Relaxed structures: P42/mnm MoO2(100) on Fd-3m C(110)

4 cells of MoO2(100) on 6 of C(110), with [010] along [1-10]; the film is strained by +2.5% and −1.4% in the plane and −1.3% along its normal. The learned potential PET-MAD placed the film on the substrate, for up to three pairs of terminations. DFT then relaxed up to 6 Å on each side of the interface, with the rest of the substrate held and the rest of the film rigid, and the same atoms of each slab alone.

The interface (132 C, 12 H, 20 Mo and 40 O atoms), relaxed in r2SCAN+rVV10:
204
Lattice="5.0329 0 0 0 10.6764 0 0 0 40.32" pbc="T T F"
H 2.515 1.197 6.955
H 5.032 1.197 6.955
H 1.258 3.25 6.956
H 3.774 3.25 6.956
H 2.515 4.755 6.955
H 5.032 4.755 6.955
H 1.258 6.809 6.956
H 3.774 6.809 6.956
H 2.515 8.314 6.955
H 5.032 8.314 6.955
H 1.258 10.368 6.956
H 3.774 10.368 6.956
C 0 1.797 7.867
C 2.516 1.797 7.867
C 1.258 2.65 7.867
C 3.775 2.65 7.867
C 0 5.356 7.867
C 2.516 5.356 7.867
C 1.258 6.209 7.867
C 3.775 6.209 7.867
C 0 8.915 7.867
C 2.516 8.915 7.867
C 1.258 9.768 7.867
C 3.775 9.768 7.867
C 1.258 0.003 9.095
C 3.774 0.003 9.095
C 0 0.886 9.096
C 2.516 0.886 9.096
C 1.258 3.561 9.095
C 3.774 3.561 9.095
C 0 4.444 9.096
C 2.516 4.444 9.096
C 1.258 7.12 9.095
C 3.774 7.12 9.095
C 0 8.003 9.096
C 2.516 8.003 9.096
C 0 1.778 10.351
C 2.517 1.778 10.351
C 1.258 2.669 10.351
C 3.774 2.669 10.351
C 0 5.337 10.351
C 2.517 5.337 10.351
C 1.258 6.227 10.351
C 3.774 6.227 10.351
C 0 8.896 10.351
C 2.517 8.896 10.351
C 1.258 9.786 10.351
C 3.774 9.786 10.351
C 1.258 0 11.606
C 3.775 0 11.606
C 0 0.89 11.606
C 2.517 0.89 11.606
C 1.258 3.559 11.606
C 3.775 3.559 11.606
C 0 4.449 11.606
C 2.517 4.449 11.606
C 1.258 7.118 11.606
C 3.775 7.118 11.606
C 0 8.007 11.606
C 2.517 8.007 11.606
C 0 1.779 12.864
C 2.517 1.779 12.864
C 1.258 2.669 12.864
C 3.775 2.669 12.864
C 0 5.338 12.864
C 2.517 5.338 12.864
C 1.258 6.228 12.864
C 3.775 6.228 12.864
C 0 8.897 12.864
C 2.517 8.897 12.864
C 1.258 9.787 12.864
C 3.775 9.787 12.864
C 1.258 0 14.122
C 3.775 0 14.122
C 0 0.89 14.122
C 2.517 0.89 14.122
C 1.258 3.559 14.122
C 3.775 3.559 14.122
C 0 4.449 14.122
C 2.517 4.449 14.122
C 1.258 7.118 14.122
C 3.775 7.118 14.122
C 0 8.007 14.122
C 2.517 8.007 14.122
C 0 1.779 15.38
C 2.517 1.779 15.38
C 1.258 2.669 15.38
C 3.775 2.669 15.38
C 0 5.338 15.38
C 2.517 5.338 15.38
C 1.258 6.228 15.38
C 3.775 6.228 15.38
C 0 8.897 15.38
C 2.517 8.897 15.38
C 1.258 9.787 15.38
C 3.775 9.787 15.38
C 1.258 0 16.638
C 3.775 0 16.638
C 0 0.89 16.638
C 2.517 0.89 16.638
C 1.258 3.559 16.638
C 3.775 3.559 16.638
C 0 4.449 16.638
C 2.517 4.449 16.638
C 1.258 7.118 16.638
C 3.775 7.118 16.638
C 0 8.007 16.638
C 2.517 8.007 16.638
C 2.514 1.776 17.901
C 5.027 1.778 17.898
C 1.261 2.665 17.905
C 3.766 2.667 17.894
C 0.003 5.336 17.883
C 2.517 5.344 17.88
C 1.264 6.217 17.887
C 3.775 6.223 17.891
C 0.003 8.902 17.884
C 2.52 8.906 17.893
C 1.262 9.789 17.909
C 3.772 9.79 17.923
C 3.768 3.584 19.124
C 0.004 4.432 19.144
C 1.273 7.133 19.132
C 3.785 7.126 19.134
C 0.02 7.971 19.11
C 1.26 0.027 19.2
C 3.776 0.001 19.227
C 2.518 0.883 19.229
C 5.023 0.877 19.174
C 1.259 3.582 19.16
C 2.52 4.444 19.167
C 2.517 7.982 19.153
C 2.489 1.895 20.339
C 5.004 1.853 20.318
C 0.051 5.379 20.286
C 2.514 5.449 20.281
C 1.283 6.161 20.32
C 0.054 8.839 20.28
C 2.487 8.906 20.306
C 1.248 2.663 20.389
C 3.756 2.735 20.377
C 3.828 6.212 20.383
C 1.273 9.686 20.403
C 3.807 9.602 20.451
O 3.893 3.534 21.544
O 4.895 1.321 21.599
O 3.995 6.84 21.652
O 3.938 9.813 21.862
Mo 0.414 8.299 22.316
Mo 0.394 5.413 22.434
Mo 0.598 3.006 22.517
Mo 0.523 10.634 22.737
O 1.556 6.824 23.305
O 1.762 9.377 23.409
O 1.723 1.483 23.452
O 1.722 4.199 23.453
O 4.309 2.738 23.918
O 4.085 5.399 23.88
O 4.253 8.08 23.866
O 4.221 0.087 24.089
Mo 2.986 6.869 24.809
Mo 3.048 1.561 24.899
Mo 3.08 3.984 24.923
Mo 3.074 9.278 24.94
O 1.978 0.069 25.896
O 1.969 5.427 25.894
O 1.898 2.759 25.979
O 1.875 8.069 25.956
O 4.431 6.757 26.25
O 4.436 1.429 26.311
O 4.444 4.062 26.281
O 4.419 9.39 26.308
Mo 0.512 0.072 27.307
Mo 0.512 2.741 27.307
Mo 0.512 5.41 27.307
Mo 0.512 8.079 27.307
O 1.578 1.406 28.426
O 1.578 4.075 28.426
O 1.578 6.745 28.426
O 1.578 9.414 28.426
O 4.1 0.07 28.666
O 4.1 2.739 28.666
O 4.1 5.408 28.666
O 4.1 8.077 28.666
Mo 3.011 1.404 29.69
Mo 3.011 4.074 29.69
Mo 3.011 6.743 29.69
Mo 3.011 9.412 29.69
O 1.969 0.071 30.894
O 1.969 2.74 30.894
O 1.969 5.409 30.894
O 1.969 8.078 30.894
O 4.405 1.408 31.194
O 4.405 4.077 31.194
O 4.405 6.747 31.194
O 4.405 9.416 31.194
Mo 0.538 0.072 32.074
Mo 0.538 2.741 32.074
Mo 0.538 5.41 32.074
Mo 0.538 8.079 32.074
O 0.671 1.407 33.433
O 0.671 4.076 33.433
O 0.671 6.745 33.433
O 0.671 9.414 33.433

The strained slab of P42/mnm MoO2(100) alone (20 Mo and 40 O atoms), relaxed in r2SCAN+rVV10:
60
Lattice="5.0329 0 0 0 10.6764 0 0 0 25.6" pbc="T T F"
O 0.523 1.337 6.719
O 0.522 4.066 6.719
O 0.523 6.675 6.719
O 0.525 9.404 6.719
Mo 0.761 2.702 8.041
Mo 0.761 8.041 8.041
Mo 0.722 0.032 8.118
Mo 0.721 5.37 8.118
O 1.978 1.375 8.854
O 1.979 4.028 8.853
O 1.978 6.714 8.855
O 1.979 9.366 8.854
O 4.407 2.702 9.24
O 4.407 8.04 9.24
O 4.312 0.032 9.316
O 4.313 5.37 9.316
Mo 3.292 1.488 10.43
Mo 3.293 3.915 10.431
Mo 3.292 6.826 10.43
Mo 3.293 9.253 10.431
O 2.224 0.033 11.399
O 2.224 5.371 11.398
O 2.139 2.701 11.478
O 2.139 8.039 11.479
O 4.695 1.382 11.74
O 4.695 4.02 11.741
O 4.696 6.72 11.74
O 4.695 9.358 11.741
Mo 0.75 0.032 12.82
Mo 0.75 2.701 12.82
Mo 0.75 5.37 12.82
Mo 0.75 8.04 12.82
O 1.815 1.366 13.938
O 1.815 4.035 13.938
O 1.815 6.705 13.938
O 1.815 9.374 13.938
O 4.337 0.03 14.179
O 4.337 2.699 14.179
O 4.337 5.368 14.179
O 4.337 8.037 14.179
Mo 3.248 1.365 15.203
Mo 3.248 4.034 15.203
Mo 3.248 6.703 15.203
Mo 3.248 9.372 15.203
O 2.206 0.031 16.407
O 2.206 2.7 16.407
O 2.206 5.369 16.407
O 2.206 8.038 16.407
O 4.643 1.368 16.707
O 4.643 4.037 16.707
O 4.643 6.707 16.707
O 4.643 9.376 16.707
Mo 0.775 0.032 17.587
Mo 0.775 2.701 17.587
Mo 0.775 5.37 17.587
Mo 0.775 8.039 17.587
O 0.909 1.367 18.945
O 0.909 4.036 18.945
O 0.909 6.705 18.945
O 0.909 9.374 18.945
